Relaxed surfaces of Sn3S4 (C2/m)

Miller indices refer to the conventional cell with roughly a = 15.1 Å, b = 3.8 Å, c = 6.8 Å, beta = 113.3°. A slab's termination, or an adsorbate's site, needn't be the most stable one. Unless it was free, the lattice is the bulk crystal's, which may come from another functional.

A (001) slab (8 S and 6 Sn atoms), relaxed in r2SCAN+rVV10:
14
Lattice="3.7658 0 0 1.8829 7.5261 0 0 0 23.5302" pbc="T T F"
S 1.883 2.72 7.216
Sn 3.766 5.254 7.17
S 1.883 7.004 7.849
Sn 3.766 1.969 8.784
S 3.766 4.523 9.687
S 1.883 1.301 10.401
Sn 1.883 6.203 10.412
S 1.883 4.648 13.129
Sn 3.766 7.273 13.118
S 3.766 1.426 13.843
Sn 3.766 3.98 14.746
S 3.766 6.472 15.681
S 1.883 3.229 16.314
Sn 3.766 0.695 16.36

A (001) slab with CO added as an adsorbate (1 C, 1 O, 16 S and 12 Sn atoms), relaxed in r2SCAN+rVV10 with the first 14 atoms held:
30
Lattice="7.5315 0 0 1.8829 7.5261 0 0 0 23.5302" pbc="T T F"
Sn 3.766 5.254 5.92
Sn 7.532 5.254 5.92
S 1.883 2.72 5.966
S 5.649 2.72 5.966
S 1.883 7.004 6.599
S 5.649 7.004 6.599
Sn 3.766 1.969 7.534
Sn 7.532 1.969 7.534
S 3.766 4.523 8.437
S 7.532 4.523 8.437
S 1.883 1.301 9.151
S 5.649 1.301 9.151
Sn 1.883 6.203 9.162
Sn 5.649 6.203 9.162
S 1.873 4.646 11.885
S 5.656 4.649 11.884
Sn 3.765 7.306 11.854
Sn 7.53 7.251 11.882
S 3.772 1.437 12.591
S 7.523 1.414 12.613
Sn 3.765 3.998 13.494
Sn 7.529 3.951 13.502
S 3.782 6.481 14.419
S 7.517 6.462 14.441
Sn 7.526 0.622 15.143
Sn 3.773 0.741 15.11
S 1.895 3.236 15.069
S 5.631 3.234 15.072
C 2.302 5.823 17.34
O 2.915 5.22 18.068

A (001) slab with CO added as an adsorbate (1 C, 1 O, 16 S and 12 Sn atoms), relaxed in r2SCAN+rVV10 with the first 14 atoms held:
30
Lattice="7.5315 0 0 1.8829 7.5261 0 0 0 23.5302" pbc="T T F"
Sn 3.766 5.254 5.92
Sn 7.532 5.254 5.92
S 1.883 2.72 5.966
S 5.649 2.72 5.966
S 1.883 7.004 6.599
S 5.649 7.004 6.599
Sn 3.766 1.969 7.534
Sn 7.532 1.969 7.534
S 3.766 4.523 8.437
S 7.532 4.523 8.437
S 1.883 1.301 9.151
S 5.649 1.301 9.151
Sn 1.883 6.203 9.162
Sn 5.649 6.203 9.162
S 2.348 4.565 11.838
S 6.219 4.382 11.897
Sn 7.372 7.393 11.941
Sn 3.682 6.919 12.014
S 7.603 1.267 12.468
S 3.581 1.479 12.851
Sn 4.406 3.843 13.395
Sn 8.096 4.001 13.611
S 3.886 6.056 14.498
S 7.606 6.603 14.583
Sn 7.437 0.988 15.031
Sn 3.716 0.568 15.319
S 5.547 2.805 15.389
S 2.274 4.153 17.041
C 1.366 3.174 17.85
O 0.69 2.444 18.443

A (001) slab (16 S and 12 Sn atoms), relaxed in HSE06+D4 with the first 14 atoms held:
28
Lattice="7.5315 0 0 1.8829 7.5261 0 0 0 23.5302" pbc="T T F"
Sn 3.766 5.254 5.92
Sn 7.532 5.254 5.92
S 1.883 2.72 5.966
S 5.649 2.72 5.966
S 1.883 7.004 6.599
S 5.649 7.004 6.599
Sn 3.766 1.969 7.534
Sn 7.532 1.969 7.534
S 3.766 4.523 8.437
S 7.532 4.523 8.437
S 1.883 1.301 9.151
S 5.649 1.301 9.151
Sn 1.883 6.203 9.162
Sn 5.649 6.203 9.162
S 1.887 4.555 11.726
S 5.653 4.555 11.726
Sn 3.77 7.209 11.707
Sn 7.536 7.209 11.707
S 3.769 1.306 12.506
S 7.535 1.306 12.506
Sn 3.768 3.875 13.319
Sn 7.534 3.875 13.319
S 3.775 6.35 14.245
S 7.541 6.35 14.245
S 1.886 3.208 14.873
S 5.652 3.208 14.873
Sn 3.776 0.494 15.005
Sn 7.541 0.494 15.005

A (001) slab with CO added as an adsorbate (1 C, 1 O, 16 S and 12 Sn atoms), relaxed in HSE06+D4 with the first 14 atoms held:
30
Lattice="7.5315 0 0 1.8829 7.5261 0 0 0 23.5302" pbc="T T F"
Sn 3.766 5.254 5.92
Sn 7.532 5.254 5.92
S 1.883 2.72 5.966
S 5.649 2.72 5.966
S 1.883 7.004 6.599
S 5.649 7.004 6.599
Sn 3.766 1.969 7.534
Sn 7.532 1.969 7.534
S 3.766 4.523 8.437
S 7.532 4.523 8.437
S 1.883 1.301 9.151
S 5.649 1.301 9.151
Sn 1.883 6.203 9.162
Sn 5.649 6.203 9.162
Sn 7.537 7.233 11.745
Sn 3.772 7.289 11.718
S 1.876 4.61 11.769
S 5.664 4.614 11.766
S 3.778 1.388 12.461
S 7.529 1.35 12.526
Sn 3.769 3.968 13.347
Sn 7.531 3.9 13.354
S 3.809 6.425 14.261
S 7.512 6.406 14.281
S 1.905 3.219 14.895
S 5.626 3.213 14.9
Sn 7.537 0.479 15.042
Sn 3.786 0.699 14.964
C 2.295 5.673 17.25
O 2.78 5.026 18.028
